Relaxed structures from a DFT study of Mo at the (10-12)[1-210] symmetric tilt grain boundary in hcp Ru

They can include metastable forms and reference structures, such as a clean host or a free molecule. Learned potentials proposed many of the starting structures, and made any amorphous part.

A bicrystal and its third vector (MoRu127), relaxed in r2SCAN:
128
Lattice="5.4082 6.3328 0 -5.4082 6.3328 0 0 0 25.3939" pbc="T T T"
Ru 0.001 1.256 0
Ru -2.703 3.848 0
Ru 0.001 3.848 0
Ru 2.705 3.848 0
Ru -2.703 7.59 0
Ru 0.002 7.589 0
Ru 2.705 7.591 0
Ru 0.001 10.181 0
Ru -4.055 5.696 1.309
Ru -1.351 5.696 1.309
Ru 1.354 5.695 1.309
Ru 4.057 5.695 1.309
Ru -1.351 2.963 1.951
Ru 1.354 2.963 1.951
Ru -1.351 9.295 1.952
Ru 1.354 9.296 1.951
Ru 0.001 0.969 2.92
Ru -2.703 7.302 2.92
Ru 0.001 7.302 2.921
Ru 2.705 7.301 2.921
Ru -2.703 4.723 3.441
Ru 0.001 4.723 3.441
Ru 2.705 4.723 3.441
Ru 0.001 11.055 3.441
Ru -1.351 2.732 4.531
Ru 1.353 2.732 4.532
Ru -1.351 9.065 4.532
Ru 1.353 9.065 4.531
Ru -4.054 6.473 5.025
Ru -1.352 6.473 5.025
Ru 1.353 6.474 5.024
Ru 4.058 6.474 5.024
Ru -2.703 4.46 6.076
Ru 0.002 4.462 6.074
Ru 2.705 4.463 6.073
Ru 0.001 10.795 6.074
Ru 0.001 1.863 6.619
Ru -2.703 8.196 6.62
Ru 0.001 8.195 6.619
Ru 2.705 8.196 6.62
Ru -4.054 6.183 7.669
Ru -1.351 6.183 7.669
Ru 1.35 6.186 7.664
Ru 4.061 6.186 7.664
Ru -1.351 3.59 8.164
Ru 1.356 3.592 8.162
Ru -1.352 9.925 8.162
Ru 1.355 9.923 8.164
Ru 0 1.598 9.242
Ru 0.003 7.931 9.242
Ru -2.703 7.933 9.253
Ru 2.706 7.928 9.257
Ru -2.703 5.355 9.774
Ru 0.004 5.356 9.773
Ru 2.705 5.351 9.77
Ru -0.002 11.688 9.773
Ru -1.351 3.365 10.747
Ru 1.349 3.359 10.742
Ru -1.347 9.692 10.742
Ru 1.353 9.698 10.747
Ru -4.057 6.956 11.384
Ru -1.347 6.956 11.384
Ru 1.348 6.98 11.369
Ru 4.064 6.98 11.369
Ru 0.007 2.475 12.698
Ru -2.703 5.061 12.694
Ru 0.014 5.06 12.693
Mo 2.706 5.06 12.696
Ru -2.703 8.803 12.698
Ru -0.005 8.808 12.697
Ru 2.706 8.804 12.698
Ru -0.011 11.392 12.692
Ru -4.059 6.953 14.009
Ru -1.348 6.953 14.009
Ru 1.347 6.978 14.023
Ru 4.063 6.978 14.023
Ru -1.35 3.367 14.647
Ru 1.354 9.699 14.647
Ru 1.349 3.36 14.652
Ru -1.346 9.693 14.652
Ru -2.703 5.356 15.622
Ru 0.004 5.356 15.623
Ru 2.705 5.351 15.625
Ru -0.001 11.689 15.624
Ru 0 1.599 16.149
Ru -2.703 7.934 16.138
Ru 0.003 7.932 16.149
Ru 2.705 7.929 16.134
Ru -1.352 3.59 17.23
Ru 1.355 3.591 17.231
Ru -1.353 9.924 17.231
Ru 1.353 9.923 17.23
Ru -4.054 6.185 17.725
Ru -1.351 6.185 17.725
Ru 1.35 6.188 17.73
Ru 4.061 6.187 17.73
Ru 0.001 1.862 18.775
Ru -2.703 8.196 18.774
Ru 0.002 8.195 18.775
Ru 2.706 8.195 18.774
Ru -2.703 4.46 19.316
Ru 0.002 4.462 19.318
Ru 2.705 4.463 19.319
Ru 0.001 10.795 19.318
Ru -4.054 6.471 20.368
Ru -1.352 6.471 20.368
Ru 1.353 6.472 20.369
Ru 4.058 6.472 20.37
Ru -1.35 2.733 20.862
Ru 1.354 2.732 20.862
Ru -1.35 9.065 20.862
Ru 1.354 9.065 20.862
Ru -2.703 4.723 21.954
Ru 0.001 4.722 21.953
Ru 2.706 4.723 21.954
Ru 0.001 11.055 21.953
Ru 0.001 0.969 22.471
Ru -2.703 7.301 22.471
Ru 0.001 7.302 22.471
Ru 2.705 7.301 22.471
Ru -1.351 2.963 23.443
Ru 1.354 2.963 23.442
Ru -1.351 9.295 23.442
Ru 1.354 9.296 23.443
Ru -4.055 5.696 24.085
Ru -1.351 5.696 24.085
Ru 1.354 5.695 24.084
Ru 4.057 5.695 24.084

A bicrystal and its third vector (MoRu63), relaxed in r2SCAN:
64
Lattice="5.4082 0 0 2.7041 6.3328 -0.0002 0 -0.0006 25.4061" pbc="T T T"
Ru 2.705 1.262 -0.001
Ru 5.409 1.265 0.001
Ru 2.705 3.851 0
Ru 5.409 3.853 0
Ru 4.058 5.701 1.309
Ru 6.761 5.701 1.309
Ru 1.352 2.968 1.953
Ru 4.058 2.968 1.953
Ru 2.705 0.973 2.922
Ru 5.409 0.973 2.922
Ru 2.705 4.728 3.443
Ru 5.409 4.729 3.444
Ru 1.352 2.736 4.533
Ru 4.058 2.736 4.533
Ru 1.352 0.146 5.025
Ru 4.058 0.146 5.026
Ru 2.705 4.462 6.075
Ru 5.409 4.469 6.075
Ru 2.705 1.865 6.623
Ru 5.409 1.871 6.627
Ru 4.056 6.19 7.665
Ru 6.762 6.19 7.665
Ru 4.055 3.596 8.167
Ru 6.764 3.596 8.168
Ru 5.409 1.607 9.243
Ru 2.705 1.59 9.255
Ru 2.705 5.363 9.772
Ru 5.409 5.354 9.773
Ru 4.047 3.369 10.751
Ru 6.772 3.369 10.751
Ru 1.342 0.642 11.372
Ru 4.069 0.643 11.371
Ru 2.705 2.451 12.704
Ru 5.41 2.489 12.704
Ru 2.705 5.037 12.705
Mo 5.409 5.071 12.702
Ru 1.342 0.641 14.035
Ru 4.069 0.642 14.035
Ru 4.047 3.369 14.656
Ru 6.772 3.369 14.656
Ru 2.705 5.362 15.634
Ru 5.409 5.354 15.635
Ru 2.705 1.589 16.151
Ru 5.409 1.606 16.164
Ru 4.055 3.595 17.239
Ru 6.764 3.595 17.239
Ru 4.056 6.189 17.742
Ru 6.762 6.19 17.742
Ru 2.705 1.865 18.784
Ru 5.409 1.87 18.78
Ru 2.705 4.462 19.331
Ru 5.409 4.469 19.332
Ru 1.352 0.145 20.382
Ru 4.058 0.145 20.382
Ru 1.352 2.735 20.874
Ru 4.058 2.735 20.874
Ru 2.705 4.728 21.964
Ru 5.409 4.728 21.962
Ru 2.705 0.972 22.487
Ru 5.409 0.972 22.485
Ru 1.352 2.968 23.454
Ru 4.058 2.968 23.454
Ru 4.058 5.7 24.098
Ru 6.761 5.7 24.098

A bicrystal and its third vector (MoRu31), relaxed in r2SCAN:
32
Lattice="2.7041 0 0 0 6.3328 0 0 0.0001 25.4363" pbc="T T T"
Ru 0 1.263 -0.001
Ru 0 3.851 0.001
Ru 1.352 5.701 1.308
Ru 1.352 2.971 1.953
Ru 0 0.974 2.922
Ru 0 4.731 3.446
Ru 1.352 2.739 4.534
Ru 1.352 0.149 5.023
Ru 0 4.466 6.08
Ru 0 1.869 6.63
Ru 1.352 6.197 7.661
Ru 1.352 3.598 8.173
Ru 0 1.591 9.248
Ru 0 5.356 9.782
Ru 1.352 3.373 10.76
Ru 1.352 0.667 11.352
Ru 0 2.464 12.719
Mo 0 5.033 12.719
Ru 1.352 0.666 14.086
Ru 1.352 3.371 14.678
Ru 0 5.353 15.656
Ru 0 1.588 16.19
Ru 1.352 3.595 17.265
Ru 1.352 6.193 17.777
Ru 0 1.866 18.807
Ru 0 4.462 19.359
Ru 1.352 0.145 20.415
Ru 1.352 2.735 20.904
Ru 0 4.727 21.992
Ru 0 0.971 22.516
Ru 1.352 2.967 23.486
Ru 1.352 5.7 24.129
